Relaxed point defects in Ga2InO3N (Ima2)

Each is one defect in a periodic cell, named by the atoms that it adds and removes. Nearby atoms may have rearranged, and its site needn't be the most stable one. Unless it was free, the lattice is the bulk crystal's, which may come from another functional.

In in place of one O atom (Ga24In13N12O35, charge +5), loosely relaxed in r2SCAN:
84
Lattice="0 8.5357 -6.1156 0 -8.5357 -6.1156 -9.1512 -4.2679 -3.0578" pbc="T T T"
N -7.657 -4.175 -13.711
Ga -6.1 -4.248 -12.331
O -6.176 -2.188 -12.26
O -9.066 -2.128 -12.297
O -2.982 -2.163 -12.217
Ga -1.482 -0.982 -12.189
Ga -7.573 -0.989 -11.739
O -7.691 -4.224 -10.906
O -4.624 -4.271 -10.818
In -7.664 -6.37 -10.717
In -4.572 -2.136 -10.747
N -1.495 0.118 -10.609
N -4.659 0.001 -10.546
N -7.637 0.075 -10.253
N -7.729 -8.71 -10.213
Ga -5.953 -8.33 -9.353
Ga -3.071 -0.011 -9.378
Ga -0.045 -0.017 -9.293
O -3.159 -6.487 -9.245
O -6.137 -6.438 -9.218
Ga -4.614 -5.256 -9.156
Ga -1.585 -3.216 -9.182
O -6.146 -2.101 -9.196
O -0.045 -2.066 -9.172
O -9.14 -2.012 -9.189
O -3.034 -2.012 -9.202
O -9.15 2.103 -9.157
O -6.135 2.553 -9.2
Ga -7.686 -3.228 -9.146
Ga -6.11 -0.14 -9.141
O -3.063 2.01 -9.131
Ga -4.371 3.299 -9.044
In -7.797 -10.548 -8.079
O -4.635 -8.519 -7.855
O -1.544 -0.009 -7.808
O -4.655 0.06 -7.788
In -7.691 -6.472 -7.682
In -1.674 -6.451 -7.732
In -4.585 -2.11 -7.664
N -7.753 -4.337 -7.64
N -1.687 -4.335 -7.611
N -4.677 -4.233 -7.563
In -7.657 2.05 -7.639
In -1.504 2.112 -7.647
N -1.55 4.245 -7.554
O -7.573 -0.053 -7.518
N -4.579 4.333 -7.465
O -7.524 -8.62 -7.348
Ga -6.259 -4.243 -6.462
Ga -0.332 -3.965 -6.383
Ga -3.231 -4.333 -6.33
Ga -3.065 4.265 -6.274
O -6.118 -6.356 -6.203
O -3.155 -6.347 -6.167
O -3.017 -2.227 -6.178
O -0.083 -2.119 -6.171
Ga -0.133 4.345 -6.203
Ga -4.676 -7.531 -6.058
O -6.147 -2.26 -6.111
Ga -1.605 -0.957 -6.095
Ga -4.605 1.08 -6.107
O -6.146 2.24 -6.115
O -3.098 2.229 -6.142
Ga -7.641 -1.11 -5.897
O -7.528 -4.359 -4.915
O -1.372 -4.282 -4.767
In -7.64 -6.478 -4.693
In -4.55 -2.18 -4.661
O -1.536 4.313 -4.733
In -1.721 -6.33 -4.594
O -4.344 -4.302 -4.624
N -4.632 -0.044 -4.568
In -1.529 2.169 -4.619
N -1.571 0.057 -4.501
Ga -3.098 0.009 -3.355
Ga -0.065 -0.008 -3.275
Ga -6.814 -4.18 -3.215
O -6.064 -2.434 -3.11
O -0.053 -2.061 -3.092
O -3.005 -2.011 -3.111
Ga -1.528 -3.201 -2.985
O -0.012 2.025 -2.989
O -1.445 0.007 -1.616
In -4.461 -2.092 -1.549

In in place of one O atom (Ga24In13N12O35, charge -1), loosely relaxed in r2SCAN:
84
Lattice="0 8.5357 -6.1156 0 -8.5357 -6.1156 -9.1512 -4.2679 -3.0578" pbc="T T T"
N -7.635 -4.435 -13.772
In -4.66 -2.106 -13.724
Ga -5.934 -4.635 -12.632
O -6.18 -1.859 -12.254
O -3.08 -2.245 -12.232
O -9.012 -2.037 -12.192
Ga -1.587 -1.084 -12.193
Ga -7.644 -0.723 -12.209
In -7.523 -3.593 -11.098
In -7.679 -6.328 -10.852
In -4.672 -2.259 -10.692
In -1.425 2.139 -10.651
N -7.637 -8.451 -10.578
O -4.195 -4.322 -10.618
N -4.552 -0.082 -10.593
N -1.589 -0.001 -10.62
N -7.635 0.099 -10.5
Ga -0.141 -0.423 -9.518
Ga -6.104 -8.47 -9.378
O -0.113 -2.355 -9.36
Ga -6.044 0.01 -9.36
Ga -3.081 -0.026 -9.319
O -6.091 -6.415 -9.243
O -3.038 -2.068 -9.174
O -6.012 2.037 -9.21
O -3.01 2.012 -9.176
Ga -4.496 3.179 -9.155
O -9.096 -10.56 -9.145
O -3.086 -6.538 -9.072
Ga -1.662 -3.364 -9.144
Ga -4.544 -5.301 -9.045
O -6.04 -1.907 -8.994
Ga -7.634 -2.988 -8.765
O -4.562 -8.489 -7.75
O -7.657 -8.429 -7.812
O -4.521 0.023 -7.756
In -7.628 -6.308 -7.725
O -7.617 -0.123 -7.715
O -1.741 -0.066 -7.65
In -7.624 1.957 -7.747
In -1.523 -6.455 -7.584
In -4.488 -2.101 -7.585
In -1.459 2.034 -7.624
N -4.47 4.279 -7.603
N -1.562 -4.323 -7.491
N -4.578 -4.245 -7.455
N -1.534 4.195 -7.541
N -7.632 -4.236 -7.356
Ga -0.011 -4.216 -6.301
O -6.025 1.969 -6.265
Ga -3.007 4.26 -6.25
Ga -0.055 4.278 -6.284
Ga -6.077 -4.26 -6.211
Ga -3.053 -4.313 -6.225
O -0.042 -2.174 -6.153
O -0.082 6.307 -6.155
O -6.077 -6.348 -6.136
O -9.145 -2.204 -6.057
O -6.114 -2.201 -6.059
Ga -4.482 0.934 -6.075
O -3.069 2.191 -6.121
Ga -4.571 -7.532 -6.038
O -3.058 -6.348 -6.037
O -3.011 -2.257 -6.021
Ga -7.63 -1.027 -6.011
Ga -1.553 -1.022 -6.006
O -0.068 2.343 -5.95
O -4.579 -4.316 -4.668
O -1.536 -4.25 -4.664
O -7.618 -4.228 -4.658
O -1.53 4.282 -4.725
In -7.629 -6.335 -4.605
In -4.582 -2.179 -4.536
In -1.619 2.17 -4.525
N -4.557 -0.045 -4.442
N -1.536 0.029 -4.41
Ga -3.064 -0.031 -3.179
Ga -0.039 0.003 -3.157
O -0.032 -2.069 -3.075
Ga -7.626 -3.246 -3.003
Ga -1.537 -3.247 -2.977
O -3.042 -2.062 -2.995
O -6.16 -2.02 -3.042
O -1.512 -0.052 -1.6

In in place of one O atom (Ga24In13N12O35, charge +4, atomic moments summing to 0.7 μB), loosely relaxed in r2SCAN:
84
Lattice="0 8.5357 -6.1156 0 -8.5357 -6.1156 -9.1512 -4.2679 -3.0578" pbc="T T T"
N -7.628 -4.196 -13.693
Ga -6.102 -4.246 -12.336
O -9.064 -2.156 -12.297
O -6.111 -2.222 -12.213
O -2.994 -2.191 -12.215
Ga -1.496 -1.009 -12.185
Ga -7.542 -1.031 -11.894
O -7.676 -4.217 -10.873
O -4.587 -4.295 -10.806
In -7.637 -6.358 -10.717
In -4.554 -2.155 -10.714
N -1.507 0.088 -10.598
N -4.639 -0.002 -10.537
N -7.635 0.037 -10.384
N -7.729 -8.613 -10.339
Ga -3.063 -0.011 -9.36
Ga -6.01 -8.376 -9.322
Ga -0.025 -0.003 -9.311
O -3.128 -6.483 -9.192
O -6.121 -6.445 -9.191
Ga -1.577 -3.211 -9.191
O -6.145 -2.103 -9.185
O -0.042 -2.054 -9.164
O -9.142 -2.023 -9.168
O -3.033 -2.011 -9.175
Ga -6.127 -0.133 -9.214
O -6.125 2.49 -9.194
Ga -4.596 -5.271 -9.127
Ga -7.678 -3.238 -9.133
O -3.039 2.006 -9.146
Ga -4.365 3.262 -9.045
In -8.078 -10.574 -8.388
O -4.608 -8.497 -7.801
O -1.538 -0.012 -7.782
O -4.649 0.064 -7.768
In -7.676 -6.478 -7.674
In -1.62 -6.441 -7.68
In -4.602 -2.092 -7.65
N -7.728 -4.333 -7.599
N -1.687 -4.316 -7.611
O -7.578 -0.045 -7.61
In -7.663 2.066 -7.634
In -1.488 2.108 -7.643
N -1.552 4.239 -7.557
O -7.478 -8.688 -7.527
N -4.666 -4.222 -7.538
N -4.593 4.329 -7.496
Ga -6.228 -4.257 -6.411
Ga -0.322 -3.961 -6.408
Ga -3.201 -4.294 -6.314
Ga -3.062 4.27 -6.285
O -6.114 -6.352 -6.182
O -3.032 -2.215 -6.152
O -0.077 -2.126 -6.155
Ga -0.094 4.31 -6.247
Ga -4.65 -7.525 -6.051
O -3.16 -6.315 -6.141
O -6.152 -2.242 -6.096
Ga -1.6 -0.958 -6.081
Ga -4.6 1.072 -6.087
O -6.13 2.242 -6.114
O -3.096 2.232 -6.139
O -0.009 6.337 -6.108
Ga -7.643 -1.083 -5.959
O -7.531 -4.348 -4.841
O -1.487 -4.218 -4.761
In -7.651 -6.47 -4.678
O -1.521 4.315 -4.723
In -1.683 -6.332 -4.614
O -4.471 -4.286 -4.593
In -4.559 -2.144 -4.634
In -1.543 2.18 -4.598
N -4.629 -0.021 -4.51
N -1.58 0.06 -4.483
Ga -3.092 0.021 -3.287
Ga -0.062 -0.014 -3.275
Ga -6.715 -4.171 -3.169
O -6.119 -2.327 -3.073
O -0.055 -2.073 -3.099
O -3.03 -2.014 -3.078
Ga -1.553 -3.211 -3.005
O -0.006 2.035 -2.991
O -1.482 -0.005 -1.612
In -4.512 -2.081 -1.525

In in place of one N atom (Ga24In13N11O36, charge +2), loosely relaxed in r2SCAN:
84
Lattice="0 8.5357 -6.1156 0 -8.5357 -6.1156 -9.1512 -4.2679 -3.0578" pbc="T T T"
In -7.632 -3.626 -12.953
O -9.019 -2.072 -12.29
O -6.233 -2.076 -12.288
O -3.062 -2.202 -12.232
Ga -1.563 -1.017 -12.193
Ga -7.625 -0.738 -12.185
Ga -5.368 -4.964 -12.147
In -7.629 -6.317 -10.707
O -7.601 -4.207 -10.691
In -4.673 -2.175 -10.746
N -4.708 -0.021 -10.659
N -7.627 -8.46 -10.626
O -4.522 -4.34 -10.629
N -1.622 0.031 -10.561
N -7.626 0.153 -10.545
Ga -3.289 0.153 -9.454
Ga -6.08 -8.5 -9.441
O -3.032 -2.069 -9.259
Ga -9.095 0.004 -9.317
Ga -6.158 0.005 -9.316
O -6.067 -6.501 -9.192
O -3.082 -6.508 -9.173
Ga -1.74 -3.477 -9.154
O -0.159 -2.433 -9.161
O -9.121 -2.015 -9.173
O -6.127 -2.011 -9.17
O -3.039 2.068 -9.172
Ga -7.622 -3.193 -9.097
Ga -0.731 -0.705 -9.108
O -6.099 2.151 -9.081
Ga -4.54 3.251 -9.129
Ga -4.575 -5.379 -8.965
O -7.622 -8.504 -7.799
O -7.625 -0.001 -7.783
O -4.512 -0.007 -7.85
In -4.655 -10.616 -7.659
O -4.546 -8.481 -7.745
In -1.562 -6.452 -7.662
In -7.626 -6.404 -7.668
In -4.52 -2.147 -7.695
In -1.426 2.09 -7.69
N -7.627 -4.284 -7.573
O -1.564 -0.076 -7.581
In -7.629 2.13 -7.553
N -1.396 4.245 -7.602
N -4.572 -4.253 -7.457
N -1.619 -4.344 -7.508
N -4.486 4.299 -7.495
Ga -0.024 -4.233 -6.384
Ga -2.813 4.417 -6.396
Ga -9.107 -4.214 -6.337
Ga -6.147 -4.212 -6.337
O -0.023 -6.218 -6.178
Ga -3.064 -4.312 -6.198
O -6.1 -2.164 -6.159
O -3.068 2.197 -6.202
Ga -4.614 -7.46 -6.099
O -3.073 -6.357 -6.054
O -6.098 -6.278 -6.11
O -3.017 -2.24 -6.116
O -0.034 -2.233 -6.134
Ga -7.627 -1.004 -6.093
Ga -4.366 0.797 -6.095
O -5.947 1.847 -6.101
O -0.005 6.417 -6.025
Ga -1.525 -1.109 -5.914
O -7.625 -4.152 -4.846
O -1.588 4.257 -4.794
O -1.552 -4.213 -4.688
In -7.626 -6.27 -4.56
In -1.448 -6.347 -4.602
O -4.543 -4.305 -4.637
In -4.538 -2.183 -4.604
In -1.579 2.118 -4.64
N -4.485 -0.074 -4.451
N -1.53 0.013 -4.403
Ga -7.625 -3.105 -3.217
O -0.003 -2.011 -3.053
O -6.077 -1.95 -3.121
Ga -3.039 -0.044 -3.142
O -0.001 2.103 -3.101
Ga -1.488 -3.192 -3.041
O -3.029 -2.089 -2.995
O -1.554 -0.038 -1.584

In in place of one N atom (Ga24In13N11O36, charge +4), loosely relaxed in r2SCAN:
84
Lattice="0 8.5357 -6.1156 0 -8.5357 -6.1156 -9.1512 -4.2679 -3.0578" pbc="T T T"
In -7.626 -3.295 -13.95
In -4.529 -2.14 -13.723
O -9.021 -2.288 -12.297
O -6.23 -2.289 -12.296
O -3.018 -2.245 -12.166
Ga -1.533 -1.022 -12.126
Ga -7.626 -0.943 -12.098
Ga -5.872 -4.485 -12.042
O -7.626 -4.348 -10.899
In -7.626 -6.537 -10.686
O -4.587 -4.311 -10.667
In -4.589 -2.149 -10.685
In -1.572 2.129 -10.665
N -7.626 -8.745 -10.556
N -4.596 -0.034 -10.576
N -7.626 0.089 -10.556
N -1.475 0 -10.47
Ga -6.035 -8.552 -9.271
Ga -3.118 0.005 -9.324
Ga -9.145 0.052 -9.335
Ga -6.107 0.051 -9.335
O -9.038 -10.717 -9.158
O -6.079 -6.549 -9.183
O -3.095 -6.525 -9.155
O -9.109 -2.036 -9.158
O -6.143 -2.037 -9.158
Ga -1.582 -3.3 -9.082
Ga -7.626 -3.228 -9.139
O -0.005 -2.145 -9.132
O -3.021 -2.048 -9.141
O -3.082 2.023 -9.108
O -6.09 2.116 -9.143
Ga -4.567 3.246 -9.068
Ga -4.581 -5.361 -9.019
Ga -0.23 -0.219 -8.985
O -7.626 0.14 -7.851
O -7.625 -8.624 -7.76
O -4.623 -8.554 -7.719
In -7.626 -6.48 -7.657
O -4.588 0.005 -7.722
In -7.625 2.325 -7.667
In -1.599 -6.479 -7.627
N -7.626 -4.34 -7.622
In -4.579 -2.122 -7.632
O -1.513 -0.043 -7.608
In -1.51 2.119 -7.627
N -1.541 -4.363 -7.484
N -4.577 -4.239 -7.479
N -1.505 4.234 -7.518
N -4.626 4.268 -7.412
Ga -9.12 -4.32 -6.362
Ga -6.133 -4.32 -6.363
Ga -7.626 -0.816 -6.312
Ga -2.983 4.273 -6.266
Ga -3.07 -4.305 -6.243
Ga -0.066 -4.285 -6.214
O -3.093 -6.354 -6.067
O -6.085 -6.332 -6.127
O -3.005 -2.257 -6.098
O -0.022 -2.282 -6.125
O -6.095 2.123 -6.074
O -3.079 2.22 -6.083
O -0.01 6.384 -6.085
Ga -4.603 -7.513 -6.044
O -9.01 -2.182 -6.011
O -6.242 -2.182 -6.01
Ga -1.519 -1.094 -5.961
Ga -4.519 0.968 -6.024
O -7.626 -4.214 -4.891
O -1.476 -4.286 -4.661
O -1.512 4.273 -4.664
In -7.626 -6.327 -4.593
O -4.523 -4.317 -4.63
In -4.502 -2.211 -4.569
In -1.522 2.145 -4.574
Ga -7.625 -2.363 -4.394
N -4.56 -0.095 -4.426
N -1.524 0.028 -4.421
Ga -3.031 -0.037 -3.185
O -0.016 -2.064 -3.069
Ga -1.497 -3.245 -2.986
O -6.213 -2.182 -3.042
O -3.008 -2.086 -3.009
O -1.576 -0.049 -1.572
